Relaxed structures from a DFT study of these cases:
- aniline adsorbed on bare NiSi(010), in the setting Pnma, whose b is the shortest axis
- the reaction aniline → NHPh* + H* (by N-H scission) on bare NiSi(010), in the setting Pnma, whose b is the shortest axis
- the reaction aniline → C6H6N* + H* (by C-H scission) on bare NiSi(010), in the setting Pnma, whose b is the shortest axis

They can include metastable forms and reference structures, such as a clean host or a free molecule. Learned potentials proposed many of the starting structures, and made any amorphous part.

A slab (C6H7NNi40Si40), relaxed in r2SCAN+rVV10 with the first 32 atoms held:
94
Lattice="10.1792 0 0 0 11.0949 0 0 0 27.5" pbc="T T F"
Si 4.181 0.468 6
Si 9.271 0.468 6
Si 1.636 2.305 6
Si 6.726 2.305 6
Ni 5.048 3.819 6
Ni 10.138 3.819 6
Ni 2.504 4.502 6
Ni 7.593 4.502 6
Si 4.181 6.016 6
Si 9.271 6.016 6
Si 1.636 7.853 6
Si 6.726 7.853 6
Ni 5.048 9.367 6
Ni 10.138 9.367 6
Ni 2.504 10.049 6
Ni 7.593 10.049 6
Ni 2.586 1.046 7.674
Ni 7.676 1.046 7.674
Ni 0.041 1.728 7.674
Ni 5.131 1.728 7.674
Si 3.453 3.242 7.674
Si 8.543 3.242 7.674
Si 0.908 5.079 7.674
Si 5.998 5.079 7.674
Ni 2.586 6.593 7.674
Ni 7.676 6.593 7.674
Ni 0.041 7.276 7.674
Ni 5.131 7.276 7.674
Si 3.453 8.79 7.674
Si 8.543 8.79 7.674
Si 0.908 10.626 7.674
Si 5.998 10.626 7.674
Si 4.161 0.292 9.176
Si 9.288 0.296 9.195
Si 1.612 2.482 9.201
Si 6.732 2.494 9.175
Ni 5.011 3.917 9.345
Ni 7.587 4.607 9.346
Ni 10.101 3.949 9.428
Ni 2.474 4.61 9.387
Si 4.162 6.1 9.405
Si 9.273 6.128 9.425
Si 6.716 7.769 9.389
Ni 5.021 9.267 9.359
Ni 10.129 9.258 9.372
Ni 2.462 9.945 9.35
Ni 7.57 9.945 9.367
Si 1.637 7.725 9.458
Ni 2.571 1.071 10.63
Ni 7.679 1.059 10.575
Ni 5.121 1.712 10.566
Ni 0.02 1.719 10.657
Si 3.43 3.179 10.893
Si 0.881 10.704 10.905
Si 5.962 10.726 10.861
Si 8.454 3.179 10.956
Si 6.078 4.963 11.144
Si 0.961 5.076 11.233
Ni 7.644 6.631 11.163
Ni 5.108 7.226 11.152
Si 3.483 8.84 11.152
Si 8.547 8.828 11.179
Ni 2.605 6.662 11.333
Ni 0.018 7.248 11.261
Si 4.216 0.916 12.546
Si 6.769 1.824 12.516
Si 1.744 2.054 12.538
Ni 5.012 3.34 12.462
Ni 10.102 3.478 12.457
Ni 2.48 10.453 12.487
Ni 7.52 10.458 12.462
Si 9.353 0.791 12.563
Ni 2.566 4.259 12.597
Si 6.59 8.229 12.591
Ni 10.074 9.686 12.574
Ni 4.958 9.788 12.553
Si 9.127 5.645 12.685
Si 1.615 8.287 12.696
Ni 7.472 4.056 12.781
Si 4.413 5.675 12.798
C 5.652 6.074 14.382
C 6.526 7.345 14.397
C 6.454 4.826 14.579
C 8.675 6.02 14.618
C 7.829 4.786 14.732
C 7.932 7.248 14.759
H 5.888 3.956 14.896
H 6.047 8.143 14.97
H 8.147 9.256 14.969
N 8.578 8.353 15.138
H 9.591 8.357 15.114
H 8.301 3.908 15.157
H 9.591 5.994 15.207
H 4.95 6.143 15.224

A slab (C6H7NNi40Si40), relaxed in r2SCAN+rVV10 with the first 32 atoms held:
94
Lattice="10.1792 0 0 0 11.0949 0 0 0 27.5" pbc="T T F"
Si 4.181 0.468 6
Si 9.271 0.468 6
Si 1.636 2.305 6
Si 6.726 2.305 6
Ni 5.048 3.819 6
Ni 10.138 3.819 6
Ni 2.504 4.502 6
Ni 7.593 4.502 6
Si 4.181 6.016 6
Si 9.271 6.016 6
Si 1.636 7.853 6
Si 6.726 7.853 6
Ni 5.048 9.367 6
Ni 10.138 9.367 6
Ni 2.504 10.049 6
Ni 7.593 10.049 6
Ni 2.586 1.046 7.674
Ni 7.676 1.046 7.674
Ni 0.041 1.728 7.674
Ni 5.131 1.728 7.674
Si 3.453 3.242 7.674
Si 8.543 3.242 7.674
Si 0.908 5.079 7.674
Si 5.998 5.079 7.674
Ni 2.586 6.593 7.674
Ni 7.676 6.593 7.674
Ni 0.041 7.276 7.674
Ni 5.131 7.276 7.674
Si 3.453 8.79 7.674
Si 8.543 8.79 7.674
Si 0.908 10.626 7.674
Si 5.998 10.626 7.674
Si 4.196 5.867 9.215
Si 9.245 5.877 9.224
Si 1.631 7.999 9.202
Si 6.734 7.991 9.229
Ni 10.107 9.444 9.338
Si 4.175 0.528 9.376
Si 9.278 0.553 9.421
Si 1.624 2.231 9.39
Si 6.722 2.228 9.38
Ni 5.035 3.74 9.352
Ni 10.128 3.738 9.354
Ni 2.481 4.42 9.356
Ni 7.554 4.405 9.412
Ni 5.028 9.45 9.382
Ni 2.484 10.128 9.357
Ni 7.58 10.133 9.364
Ni 2.591 6.612 10.647
Ni 7.654 6.607 10.733
Ni 0.035 7.262 10.677
Ni 5.13 7.266 10.7
Si 0.89 5.149 10.902
Si 3.423 8.716 10.913
Si 8.522 8.728 10.923
Si 5.916 5.124 11.001
Ni 2.572 1.073 11.121
Ni 5.112 1.706 11.114
Si 8.647 3.241 11.129
Si 3.483 3.307 11.146
Si 0.943 10.564 11.131
Ni 7.671 1.063 11.157
Si 5.983 10.624 11.179
Ni 0.062 1.651 11.266
Ni 7.611 4.762 12.424
Si 6.699 2.664 12.523
Ni 2.446 4.887 12.484
Ni 10.122 9.002 12.503
Ni 4.973 9.095 12.508
Ni 10.15 4.063 12.578
Si 4.235 6.321 12.568
Si 9.369 6.269 12.564
Si 1.704 7.483 12.584
Si 6.762 7.625 12.572
Ni 2.432 9.719 12.577
Ni 7.532 9.794 12.57
Si 9.26 0.073 12.672
Si 4.051 0.223 12.707
Si 1.727 2.593 12.728
Ni 4.94 4.042 12.782
H 6.449 0.943 14.317
C 3.972 1.385 14.313
N 6.395 1.965 14.293
C 2.538 1.964 14.421
C 5.006 2.459 14.377
H 1.86 1.169 14.751
C 4.783 3.713 14.931
H 6.996 2.351 15.018
H 4.159 0.725 15.18
H 5.627 4.324 15.237
C 2.438 3.167 15.282
C 3.466 4.025 15.447
H 1.46 3.419 15.681
H 3.33 4.965 15.967

A slab (C6H7NNi40Si40), relaxed in r2SCAN+rVV10 with the first 32 atoms held:
94
Lattice="10.1792 0 0 0 11.0949 0 0 0 27.5" pbc="T T F"
Si 4.181 0.468 6
Si 9.271 0.468 6
Si 1.636 2.305 6
Si 6.726 2.305 6
Ni 5.048 3.819 6
Ni 10.138 3.819 6
Ni 2.504 4.502 6
Ni 7.593 4.502 6
Si 4.181 6.016 6
Si 9.271 6.016 6
Si 1.636 7.853 6
Si 6.726 7.853 6
Ni 5.048 9.367 6
Ni 10.138 9.367 6
Ni 2.504 10.049 6
Ni 7.593 10.049 6
Ni 2.586 1.046 7.674
Ni 7.676 1.046 7.674
Ni 0.041 1.728 7.674
Ni 5.131 1.728 7.674
Si 3.453 3.242 7.674
Si 8.543 3.242 7.674
Si 0.908 5.079 7.674
Si 5.998 5.079 7.674
Ni 2.586 6.593 7.674
Ni 7.676 6.593 7.674
Ni 0.041 7.276 7.674
Ni 5.131 7.276 7.674
Si 3.453 8.79 7.674
Si 8.543 8.79 7.674
Si 0.908 10.626 7.674
Si 5.998 10.626 7.674
Si 4.164 5.811 9.174
Si 9.264 5.804 9.156
Si 1.633 8.058 9.161
Si 6.715 8.052 9.165
Ni 10.112 3.696 9.35
Si 4.166 0.589 9.422
Si 9.262 0.59 9.434
Si 1.615 2.192 9.416
Si 6.737 2.181 9.449
Ni 5.037 3.699 9.38
Ni 2.45 4.374 9.39
Ni 7.569 4.368 9.395
Ni 5.007 9.494 9.383
Ni 10.101 9.489 9.362
Ni 2.482 10.166 9.374
Ni 7.575 10.17 9.359
Ni 0.029 7.248 10.516
Ni 2.551 6.609 10.553
Ni 7.668 6.615 10.552
Ni 5.108 7.265 10.56
Si 0.821 5.143 10.927
Si 5.962 5.179 10.872
Si 3.384 8.693 10.901
Si 8.514 8.707 10.86
Ni 2.538 1.091 11.214
Si 3.448 3.29 11.202
Si 0.899 10.557 11.194
Si 6.11 10.575 11.18
Ni 7.692 1.116 11.31
Ni 0.035 1.639 11.272
Ni 5.103 1.69 11.251
Si 8.763 3.381 11.272
Ni 5.023 8.922 12.44
Ni 10.086 8.854 12.45
Si 6.72 2.809 12.54
Ni 2.469 4.972 12.459
Ni 7.566 4.989 12.46
Si 4.261 6.415 12.518
Si 9.296 6.557 12.505
Si 1.702 7.394 12.537
Si 6.772 7.403 12.532
Si 4.117 11.055 12.487
Ni 4.984 4.19 12.563
Ni 7.536 9.603 12.594
Ni 2.393 9.655 12.619
Si 1.564 2.749 12.712
Ni 10.106 4.424 12.827
Si 9.237 11.092 12.781
C 1.524 2.262 14.628
C 9.604 0.293 14.702
N 9.991 4.019 14.846
C 0.108 2.627 14.936
C 1.812 0.846 14.956
C 9.314 1.711 15.011
C 0.841 11.015 14.974
H 2.231 2.947 15.11
H 2.837 0.574 15.179
H 8.281 2.014 15.155
H 9.052 4.234 15.165
H 1.063 9.979 15.206
H 8.912 10.703 15.198
H 0.481 4.607 15.333

A slab (C6H7NNi40Si40), relaxed in r2SCAN+rVV10 with the first 32 atoms held:
94
Lattice="10.1792 0 0 0 11.0949 0 0 0 27.5" pbc="T T F"
Si 4.181 0.468 6
Si 9.271 0.468 6
Si 1.636 2.305 6
Si 6.726 2.305 6
Ni 5.048 3.819 6
Ni 10.138 3.819 6
Ni 2.504 4.502 6
Ni 7.593 4.502 6
Si 4.181 6.016 6
Si 9.271 6.016 6
Si 1.636 7.853 6
Si 6.726 7.853 6
Ni 5.048 9.367 6
Ni 10.138 9.367 6
Ni 2.504 10.049 6
Ni 7.593 10.049 6
Ni 2.586 1.046 7.674
Ni 7.676 1.046 7.674
Ni 0.041 1.728 7.674
Ni 5.131 1.728 7.674
Si 3.453 3.242 7.674
Si 8.543 3.242 7.674
Si 0.908 5.079 7.674
Si 5.998 5.079 7.674
Ni 2.586 6.593 7.674
Ni 7.676 6.593 7.674
Ni 0.041 7.276 7.674
Ni 5.131 7.276 7.674
Si 3.453 8.79 7.674
Si 8.543 8.79 7.674
Si 0.908 10.626 7.674
Si 5.998 10.626 7.674
Si 4.17 0.317 9.218
Si 9.261 0.306 9.187
Si 6.722 2.43 9.216
Si 1.661 2.472 9.2
Ni 5.02 3.897 9.34
Ni 7.571 4.573 9.349
Ni 7.557 9.969 9.335
Ni 10.116 3.926 9.37
Ni 2.49 4.603 9.373
Si 4.178 6.118 9.435
Si 9.254 6.098 9.392
Si 1.621 7.757 9.418
Si 6.71 7.78 9.394
Ni 5.031 9.279 9.389
Ni 10.117 9.282 9.364
Ni 2.466 9.946 9.402
Ni 0.053 1.731 10.582
Ni 7.687 1.043 10.69
Ni 2.574 1.06 10.691
Ni 5.124 1.703 10.683
Si 3.434 3.176 10.91
Si 8.517 3.162 10.889
Si 6.019 10.681 10.936
Si 0.83 10.708 10.958
Si 6.022 5.016 11.127
Ni 7.642 6.618 11.127
Si 0.884 5.057 11.187
Ni 2.554 6.622 11.246
Ni 10.163 7.257 11.174
Si 3.514 8.795 11.153
Si 8.557 8.924 11.167
Ni 5.128 7.197 11.293
Ni 2.493 10.358 12.449
Si 9.37 0.967 12.52
Ni 10.064 3.442 12.49
Ni 5.016 3.457 12.506
Si 4.294 0.702 12.569
Si 6.74 1.916 12.597
Si 1.724 2.027 12.571
Ni 7.497 4.121 12.562
Ni 2.434 4.216 12.563
Si 9.126 5.684 12.647
Si 1.523 8.258 12.574
Ni 5.078 9.579 12.566
Si 4.159 5.605 12.678
Si 6.848 8.126 12.715
Ni 10.019 9.767 12.733
Ni 7.511 10.651 12.714
C 8.967 6.598 14.403
C 7.996 7.806 14.373
C 8.682 9.103 14.622
N 7.805 10.216 14.73
C 10.038 9.258 14.835
C 0.158 6.832 14.869
H 8.521 5.776 14.971
H 0.774 5.955 15.045
C 0.706 8.073 14.972
H 6.909 9.982 15.142
H 7.247 7.676 15.168
H 0.234 10.205 15.212
H 8.219 11.012 15.201
H 1.713 8.205 15.35

A slab (C6H7NNi40Si40), relaxed in r2SCAN+rVV10 with the first 32 atoms held:
94
Lattice="10.1792 0 0 0 11.0949 0 0 0 27.5" pbc="T T F"
Si 4.181 0.468 6
Si 9.271 0.468 6
Si 1.636 2.305 6
Si 6.726 2.305 6
Ni 5.048 3.819 6
Ni 10.138 3.819 6
Ni 2.504 4.502 6
Ni 7.593 4.502 6
Si 4.181 6.016 6
Si 9.271 6.016 6
Si 1.636 7.853 6
Si 6.726 7.853 6
Ni 5.048 9.367 6
Ni 10.138 9.367 6
Ni 2.504 10.049 6
Ni 7.593 10.049 6
Ni 2.586 1.046 7.674
Ni 7.676 1.046 7.674
Ni 0.041 1.728 7.674
Ni 5.131 1.728 7.674
Si 3.453 3.242 7.674
Si 8.543 3.242 7.674
Si 0.908 5.079 7.674
Si 5.998 5.079 7.674
Ni 2.586 6.593 7.674
Ni 7.676 6.593 7.674
Ni 0.041 7.276 7.674
Ni 5.131 7.276 7.674
Si 3.453 8.79 7.674
Si 8.543 8.79 7.674
Si 0.908 10.626 7.674
Si 5.998 10.626 7.674
Si 4.182 5.847 9.194
Si 9.273 5.839 9.185
Si 1.629 8.026 9.199
Si 6.722 8.021 9.191
Ni 7.556 4.407 9.332
Si 4.175 0.577 9.43
Si 9.243 0.57 9.405
Si 1.633 2.214 9.418
Si 6.709 2.209 9.425
Ni 5.024 3.722 9.363
Ni 10.12 3.721 9.367
Ni 2.475 4.407 9.352
Ni 5.021 9.47 9.366
Ni 10.098 9.483 9.403
Ni 7.569 10.146 9.374
Ni 2.493 10.151 9.36
Ni 2.584 6.609 10.627
Ni 7.668 6.592 10.603
Ni 5.129 7.249 10.628
Ni 0.027 7.253 10.616
Si 5.98 5.13 10.914
Si 0.886 5.154 10.906
Si 3.429 8.708 10.899
Si 8.474 8.697 10.935
Ni 2.559 1.115 11.247
Ni -0.001 1.711 11.183
Si 3.489 3.325 11.18
Si 8.546 3.341 11.163
Si 6.08 10.538 11.196
Si 0.97 10.587 11.176
Ni 7.631 1.129 11.253
Ni 5.098 1.675 11.258
Ni 10.11 8.959 12.449
Si 9.211 0.044 12.537
Ni 2.462 4.954 12.528
Si 6.779 7.396 12.548
Ni 5.01 8.927 12.503
Si 4.139 0.012 12.615
Si 1.587 2.771 12.648
Ni 4.979 4.189 12.618
Ni 10.058 4.182 12.592
Ni 7.547 4.964 12.553
Si 4.266 6.41 12.584
Si 9.367 6.407 12.576
Si 1.706 7.463 12.568
Ni 2.441 9.679 12.605
Si 6.688 2.757 12.704
Ni 7.521 9.625 12.722
N 9.423 0.647 14.418
H 8.937 1.543 14.51
H 6.812 0.181 14.613
H 0.228 0.793 14.642
C 7.433 10.489 15.033
C 8.816 10.669 15.168
H 5.787 9.19 15.475
C 6.857 9.332 15.564
C 9.614 9.72 15.784
H 0.51 9.853 15.822
C 7.65 8.374 16.187
C 9.019 8.574 16.306
H 7.198 7.467 16.567
H 9.64 7.824 16.779

A slab (C6H7NNi40Si40), relaxed in r2SCAN+rVV10 with the first 32 atoms held:
94
Lattice="10.1792 0 0 0 11.0949 0 0 0 27.5" pbc="T T F"
Si 4.181 0.468 6
Si 9.271 0.468 6
Si 1.636 2.305 6
Si 6.726 2.305 6
Ni 5.048 3.819 6
Ni 10.138 3.819 6
Ni 2.504 4.502 6
Ni 7.593 4.502 6
Si 4.181 6.016 6
Si 9.271 6.016 6
Si 1.636 7.853 6
Si 6.726 7.853 6
Ni 5.048 9.367 6
Ni 10.138 9.367 6
Ni 2.504 10.049 6
Ni 7.593 10.049 6
Ni 2.586 1.046 7.674
Ni 7.676 1.046 7.674
Ni 0.041 1.728 7.674
Ni 5.131 1.728 7.674
Si 3.453 3.242 7.674
Si 8.543 3.242 7.674
Si 0.908 5.079 7.674
Si 5.998 5.079 7.674
Ni 2.586 6.593 7.674
Ni 7.676 6.593 7.674
Ni 0.041 7.276 7.674
Ni 5.131 7.276 7.674
Si 3.453 8.79 7.674
Si 8.543 8.79 7.674
Si 0.908 10.626 7.674
Si 5.998 10.626 7.674
Si 4.157 5.837 9.2
Si 9.276 5.828 9.175
Si 1.654 8.026 9.193
Si 6.706 8.03 9.175
Ni 10.132 3.714 9.347
Ni 7.557 4.404 9.346
Si 9.261 0.552 9.389
Si 1.639 2.193 9.426
Si 6.707 2.22 9.405
Ni 5.019 3.711 9.387
Ni 2.466 4.371 9.428
Ni 5.007 9.471 9.35
Ni 10.115 9.472 9.367
Ni 7.566 10.149 9.359
Ni 2.495 10.158 9.372
Si 4.181 0.596 9.458
Ni 7.666 6.611 10.565
Ni 5.115 7.25 10.627
Ni 0.044 7.263 10.574
Ni 2.564 6.602 10.654
Si 5.975 5.142 10.893
Si 3.426 8.712 10.905
Si 8.507 8.691 10.861
Si 0.819 5.143 10.956
Si 8.623 3.355 11.145
Ni 7.653 1.094 11.152
Ni 0.01 1.688 11.164
Si 3.507 3.245 11.234
Si 0.913 10.586 11.179
Si 6.028 10.574 11.153
Ni 2.563 1.072 11.26
Ni 5.149 1.658 11.334
Ni 2.467 4.846 12.456
Ni 7.558 4.982 12.461
Si 4.289 6.269 12.537
Si 9.314 6.499 12.516
Si 6.76 7.403 12.546
Ni 5.025 8.96 12.487
Ni 10.066 8.956 12.463
Si 9.135 0.09 12.592
Ni 5.111 4.062 12.597
Si 1.719 7.526 12.562
Ni 7.503 9.626 12.554
Ni 2.44 9.728 12.575
Si 4.16 0.031 12.696
Si 1.493 2.677 12.686
Si 6.956 2.644 12.799
Ni 10.017 4.265 12.782
C 9.07 0.975 14.397
C 8.196 2.245 14.383
C 1.039 2.302 14.619
C 8.997 3.494 14.577
C 0.193 3.535 14.73
C 0.298 1.074 14.76
H 8.43 4.365 14.892
H 8.593 0.178 14.971
H 0.515 10.16 14.969
N 0.945 11.064 15.137
H 1.958 11.062 15.115
H 7.493 2.177 15.223
H 1.955 2.329 15.209
H 0.664 4.415 15.154

A slab (C6H7NNi40Si40), relaxed in r2SCAN+rVV10 with the first 32 atoms held:
94
Lattice="10.1792 0 0 0 11.0949 0 0 0 27.5" pbc="T T F"
Si 4.181 0.468 6
Si 9.271 0.468 6
Si 1.636 2.305 6
Si 6.726 2.305 6
Ni 5.048 3.819 6
Ni 10.138 3.819 6
Ni 2.504 4.502 6
Ni 7.593 4.502 6
Si 4.181 6.016 6
Si 9.271 6.016 6
Si 1.636 7.853 6
Si 6.726 7.853 6
Ni 5.048 9.367 6
Ni 10.138 9.367 6
Ni 2.504 10.049 6
Ni 7.593 10.049 6
Ni 2.586 1.046 7.674
Ni 7.676 1.046 7.674
Ni 0.041 1.728 7.674
Ni 5.131 1.728 7.674
Si 3.453 3.242 7.674
Si 8.543 3.242 7.674
Si 0.908 5.079 7.674
Si 5.998 5.079 7.674
Ni 2.586 6.593 7.674
Ni 7.676 6.593 7.674
Ni 0.041 7.276 7.674
Ni 5.131 7.276 7.674
Si 3.453 8.79 7.674
Si 8.543 8.79 7.674
Si 0.908 10.626 7.674
Si 5.998 10.626 7.674
Si 9.277 5.832 9.18
Si 4.157 5.86 9.219
Si 1.656 8.015 9.209
Si 6.701 8.017 9.184
Ni 10.139 3.716 9.345
Ni 7.565 4.405 9.347
Ni 5.007 9.46 9.339
Si 9.268 0.536 9.386
Si 4.175 0.586 9.448
Si 1.644 2.193 9.426
Si 6.709 2.225 9.402
Ni 5.021 3.722 9.38
Ni 2.473 4.383 9.433
Ni 10.117 9.464 9.372
Ni 7.568 10.137 9.355
Ni 2.485 10.158 9.356
Ni 7.666 6.614 10.587
Ni 0.039 7.26 10.586
Ni 2.584 6.627 10.709
Ni 5.113 7.265 10.683
Si 5.992 5.134 10.882
Si 8.507 8.699 10.875
Si 3.421 8.75 10.889
Si 0.833 5.137 10.963
Ni 7.665 1.073 11.136
Si 8.635 3.33 11.141
Si 6.011 10.577 11.133
Ni 0.028 1.669 11.154
Si 3.485 3.234 11.232
Si 0.933 10.537 11.226
Ni 2.555 1.047 11.258
Ni 5.157 1.668 11.294
Ni 2.471 4.847 12.476
Ni 7.558 4.944 12.46
Si 4.354 6.154 12.526
Si 9.292 6.457 12.516
Ni 10.039 8.948 12.487
Ni 7.466 9.645 12.543
Si 9.139 0.09 12.614
Ni 5.144 3.991 12.561
Si 6.756 7.419 12.568
Si 1.6 7.453 12.573
Ni 4.97 9 12.579
Si 4.179 0.11 12.681
Si 1.509 2.653 12.715
Ni 2.509 9.661 12.699
Si 6.996 2.602 12.811
Ni 10.025 4.238 12.767
H 3.59 8.72 13.456
C 9.116 0.909 14.358
C 8.238 2.179 14.385
C 1.101 2.269 14.581
C 9.028 3.428 14.6
C 0.391 0.973 14.744
C 0.221 3.479 14.741
H 8.459 4.296 14.921
H 8.664 0.127 14.974
N 0.966 10.965 15.074
H 7.535 2.098 15.224
H 1.996 2.319 15.202
H 0.674 4.37 15.163
H 1.959 0.023 15.26
